Relaxed surfaces of SnTeO4F2 (P-421m)

Miller indices refer to the conventional cell with roughly a = 4.7 Å, c = 8.8 Å. A slab's termination, or an adsorbate's site, needn't be the most stable one. Unless it was free, the lattice is the bulk crystal's, which may come from another functional.

A (001) slab (8 F, 16 O, 4 Sn and 4 Te atoms), relaxed in r2SCAN+rVV10:
32
Lattice="4.73 0 0 0 4.73 0 0 0 30.1589" pbc="T T F"
F 1.433 0.932 7.124
F 3.297 3.798 7.124
Te 2.365 0 8.41
O 3.684 1.319 8.396
O 1.046 3.411 8.396
Sn 0 2.365 9.712
O 1.465 0.9 9.918
O 3.265 3.83 9.918
O 3.83 1.465 11.431
O 0.9 3.265 11.431
Sn 2.365 0 11.637
Te 0 2.365 12.939
O 1.319 1.046 12.952
O 3.411 3.684 12.952
F 3.795 1.43 14.22
F 0.935 3.3 14.22
F 1.43 0.935 15.939
F 3.3 3.795 15.939
Te 2.365 0 17.22
O 3.684 1.319 17.207
O 1.046 3.411 17.207
Sn 0 2.365 18.522
O 1.465 0.9 18.728
O 3.265 3.83 18.728
O 3.83 1.465 20.241
O 0.9 3.265 20.241
Sn 2.365 0 20.446
Te 0 2.365 21.749
O 1.319 1.046 21.763
O 3.411 3.684 21.763
F 3.798 1.433 23.035
F 0.932 3.297 23.035

A (001) slab (12 F, 24 O, 6 Sn and 6 Te atoms), relaxed in r2SCAN+rVV10 with the first 20 atoms held:
48
Lattice="4.73 0 0 0 4.73 0 0 0 38.959" pbc="T T F"
F 3.797 1.432 14.219
F 0.933 3.298 14.219
F 1.432 0.933 15.94
F 3.298 3.797 15.94
Te 2.365 0 17.218
O 3.683 1.318 17.201
O 1.047 3.412 17.201
Sn 0 2.365 18.515
O 1.466 0.899 18.722
O 3.264 3.831 18.722
O 3.831 1.466 20.237
O 0.899 3.264 20.237
Sn 2.365 0 20.444
Te 0 2.365 21.741
O 1.318 1.047 21.758
O 3.412 3.683 21.758
F 3.797 1.432 23.019
F 0.933 3.298 23.019
F 1.432 0.933 24.74
F 3.298 3.797 24.74
F 1.433 0.932 7.12
F 3.297 3.798 7.12
Te 2.365 0 8.405
O 3.684 1.319 8.392
O 1.046 3.411 8.392
Sn 0 2.365 9.708
O 1.465 0.9 9.914
O 3.265 3.83 9.914
O 3.83 1.465 11.427
O 0.9 3.265 11.427
Sn 2.365 0 11.632
O 1.319 1.046 12.948
Te 0 2.365 12.935
O 3.411 3.684 12.948
Te 2.365 0 26.024
O 3.684 1.319 26.011
O 1.046 3.411 26.011
Sn 0 2.365 27.327
O 1.465 0.9 27.532
O 3.265 3.83 27.532
O 3.83 1.465 29.045
O 0.9 3.265 29.045
Sn 2.365 0 29.251
O 1.319 1.046 30.567
Te 0 2.365 30.554
O 3.411 3.684 30.567
F 3.798 1.433 31.839
F 0.932 3.297 31.839
